Relaxed structures from a DFT study of a free-standing (011) film of 8 cation layers cut from monoclinic (P21/c) HfO2; with 1 × (O added as a peroxide) on each face per 37 Å² cell

They can include metastable forms, forms that only their symmetry keeps from distorting, and reference structures, such as a clean host or a free molecule. Many lattices were held, and may come from another functional. Learned potentials proposed many of the starting structures, and made any amorphous part.

A film (16 Hf and 34 O atoms), relaxed in r2SCAN+rVV10:
50
Lattice="5.0868 0 0 0.8486 7.3276 0 0 0 29.4" pbc="T T F"
O 1.385 3.193 6.992
O 3.479 0.048 8.041
O 0.633 2.562 8.113
O 1.663 6.264 8.364
Hf 2.155 4.276 8.518
Hf 1.809 0.781 8.634
O 4.046 4.729 8.996
O 2.859 2.471 9.342
Hf 5.066 6.448 9.65
O 0.172 1.019 10.1
Hf 4.616 3.015 10.151
O 1.099 4.51 10.243
O 3.31 7.253 10.404
O 3.505 3.736 11.687
O 5.69 6.436 11.832
Hf 1.299 0.607 11.957
O 0.68 2.652 12.005
Hf 1.727 4.597 12.289
O 3.07 1.19 12.823
O 2.865 6.166 12.924
Hf 4.199 2.762 13.487
O 5.251 4.689 13.762
Hf 4.636 6.728 13.757
O 0.26 0.894 13.884
O 2.444 3.643 14.049
O 2.657 0.046 15.351
O 4.84 2.794 15.516
Hf 1.313 4.288 15.643
O 5.784 6.328 15.638
Hf 0.902 0.927 15.913
O 3.084 4.851 16.477
O 2.031 2.498 16.576
Hf 4.222 6.419 17.111
O 4.421 1.036 17.395
Hf 3.801 3.081 17.444
O 5.346 4.579 17.567
O 2.444 7.279 17.712
O 2.639 3.761 18.996
Hf 0.485 0.672 19.248
O 4.851 6.505 19.157
O 4.929 2.669 19.3
Hf 0.883 4.566 19.75
O 2.243 1.216 20.056
O 1.903 6.286 20.403
Hf 3.292 2.905 20.767
Hf 3.794 6.739 20.883
O 4.286 4.751 21.037
O 4.467 1.125 21.289
O 1.622 3.638 21.359
O 3.703 0.504 22.408

A film (16 Hf and 34 O atoms), relaxed in r2SCAN+rVV10:
50
Lattice="5.0868 0 0 0.8486 7.3276 0 0 0 29.1" pbc="T T F"
O 1.458 2.483 6.984
O 3.47 0.01 7.738
O 5.407 3.112 7.738
O 1.635 6.195 8.025
Hf 2.098 4.193 8.216
Hf 1.802 0.733 8.278
O 3.924 4.728 8.851
O 2.732 2.441 9.178
Hf 5.057 6.411 9.384
O 0.167 1.009 9.74
Hf 4.56 2.985 9.891
O 1.08 4.509 9.949
O 3.302 7.225 10.101
O 3.492 3.74 11.441
O 5.681 6.444 11.528
Hf 1.304 0.604 11.634
O 0.653 2.637 11.701
Hf 1.716 4.594 11.999
O 3.061 1.187 12.519
O 2.847 6.168 12.633
Hf 4.185 2.757 13.206
O 5.24 4.69 13.469
Hf 4.625 6.73 13.463
O 0.25 0.894 13.588
O 2.419 3.629 13.763
O 2.65 0.053 15.055
O 4.829 2.796 15.229
O 5.773 6.33 15.345
Hf 1.301 4.291 15.355
Hf 0.891 0.929 15.616
O 3.075 4.853 16.18
O 2.017 2.5 16.291
Hf 4.211 6.422 16.819
O 4.41 1.039 17.101
Hf 3.789 3.083 17.153
O 5.334 4.583 17.277
O 2.432 7.278 17.416
O 2.63 3.77 18.704
O 4.841 6.509 18.864
Hf 0.475 0.677 18.953
O 4.918 2.672 19.008
Hf 0.872 4.571 19.457
O 2.235 1.221 19.756
O 1.892 6.292 20.11
Hf 3.282 2.91 20.474
Hf 3.783 6.744 20.589
O 4.275 4.756 20.743
O 4.455 1.131 20.999
O 1.609 3.641 21.065
O 3.686 0.511 22.116

A film (16 Hf and 34 O atoms), relaxed in r2SCAN+rVV10:
50
Lattice="5.0868 0 0 0.8486 7.3276 0 0 0 28.8" pbc="T T F"
O 1.457 2.477 6.978
O 3.47 0.005 7.73
O 5.406 3.107 7.731
O 1.634 6.188 8.016
Hf 2.097 4.186 8.209
Hf 1.801 0.726 8.27
O 3.923 4.722 8.843
O 2.73 2.434 9.172
Hf 5.056 6.404 9.376
O 0.166 1.004 9.732
Hf 4.558 2.98 9.885
O 1.079 4.503 9.942
O 3.301 7.216 10.093
O 3.492 3.737 11.436
O 5.682 6.437 11.519
Hf 1.304 0.6 11.625
O 0.652 2.632 11.694
Hf 1.715 4.588 11.992
O 3.063 1.183 12.505
O 2.845 6.163 12.628
Hf 4.185 2.752 13.203
O 5.24 4.686 13.461
Hf 4.626 6.725 13.451
O 0.251 0.889 13.575
O 2.416 3.62 13.759
O 2.663 0.064 15.042
O 4.828 2.794 15.225
Hf 1.301 4.286 15.349
O 5.774 6.325 15.339
Hf 0.894 0.931 15.598
O 3.082 4.848 16.172
O 2.015 2.501 16.296
Hf 4.212 6.423 16.809
O 4.427 1.051 17.107
Hf 3.774 3.083 17.175
O 5.333 4.574 17.282
O 2.435 7.274 17.365
O 2.627 3.796 18.707
Hf 0.52 0.703 18.915
O 4.848 6.508 18.859
O 4.913 2.679 19.068
Hf 0.871 4.607 19.424
O 2.348 1.249 19.628
O 2.004 6.29 19.958
Hf 3.278 2.958 20.53
Hf 3.83 6.825 20.592
O 4.293 4.823 20.784
O 4.759 0.577 21.07
O 1.609 3.679 21.07
O 3.621 1.207 21.822
